Relaxed crystal structures

BaTi3Bi5 (P6/mmm), relaxed in r2SCAN:
{"group": "P6/mmm", "cell": {"a": 5.825, "c": 8.927}, "sites": [["Ba", "1a", 0, 0, 0], ["Ti", "3g", 0.5, 0, 0.5], ["Bi", "1b", 0, 0, 0.5], ["Bi", "4h", "1/3", "2/3", 0.229]]}

BaTi3Sb5 (P6/mmm), no spin, relaxed in r2SCAN:
{"group": "P6/mmm", "cell": {"a": 5.693, "c": 8.744}, "sites": [["Ba", "1a", 0, 0, 0], ["Ti", "3g", 0.5, 0, 0.5], ["Sb", "1b", 0, 0, 0.5], ["Sb", "4h", "1/3", "2/3", 0.234]]}

BaV3Sb5 (Cmmm), relaxed in r2SCAN:
{"group": "Cmmm", "cell": {"a": 5.787, "b": 9.324, "c": 8.773}, "sites": [["Ba", "2a", 0, 0, 0], ["V", "2c", 0.5, 0, 0.5], ["V", "4f", 0.25, 0.25, 0.5], ["Sb", "2d", 0, 0, 0.5], ["Sb", "8n", 0, 0.3296, 0.2419]]}

BaNb3Sn5 (P6/mmm), no spin, relaxed in r2SCAN:
{"group": "P6/mmm", "cell": {"a": 5.959, "c": 7.387}, "sites": [["Ba", "1a", 0, 0, 0], ["Nb", "3g", 0.5, 0, 0.5], ["Sn", "1b", 0, 0, 0.5], ["Sn", "4h", "1/3", "2/3", 0.1923]]}

BaRh3Pb5 (P6/mmm), relaxed in r2SCAN:
{"group": "P6/mmm", "cell": {"a": 5.64, "c": 8.824}, "sites": [["Ba", "1a", 0, 0, 0], ["Rh", "3g", 0.5, 0, 0.5], ["Pb", "1b", 0, 0, 0.5], ["Pb", "4h", "1/3", "2/3", 0.2415]]}

BaTi3GaBi4 (P6/mmm), no spin, relaxed in r2SCAN:
{"group": "P6/mmm", "cell": {"a": 5.684, "c": 9.084}, "sites": [["Ba", "1a", 0, 0, 0], ["Ti", "3g", 0.5, 0, 0.5], ["Ga", "1b", 0, 0, 0.5], ["Bi", "4h", "1/3", "2/3", 0.2316]]}

BaTi3Pb5 (P6/mmm), no spin, relaxed in r2SCAN:
{"group": "P6/mmm", "cell": {"a": 5.952, "c": 7.705}, "sites": [["Ba", "1a", 0, 0, 0], ["Ti", "3g", 0.5, 0, 0.5], ["Pb", "1b", 0, 0, 0.5], ["Pb", "4h", "1/3", "2/3", 0.1977]]}

BaNi3In5 (P6/mmm), relaxed in r2SCAN:
{"group": "P6/mmm", "cell": {"a": 5.178, "c": 8.958}, "sites": [["Ba", "1a", 0, 0, 0], ["Ni", "3g", 0.5, 0, 0.5], ["In", "1b", 0, 0, 0.5], ["In", "4h", "1/3", "2/3", 0.2564]]}

BaNi3In4Ga (P6/mmm), relaxed in r2SCAN:
{"group": "P6/mmm", "cell": {"a": 5.012, "c": 9.279}, "sites": [["Ba", "1a", 0, 0, 0], ["Ni", "3g", 0.5, 0, 0.5], ["Ga", "1b", 0, 0, 0.5], ["In", "4h", "1/3", "2/3", 0.2598]]}
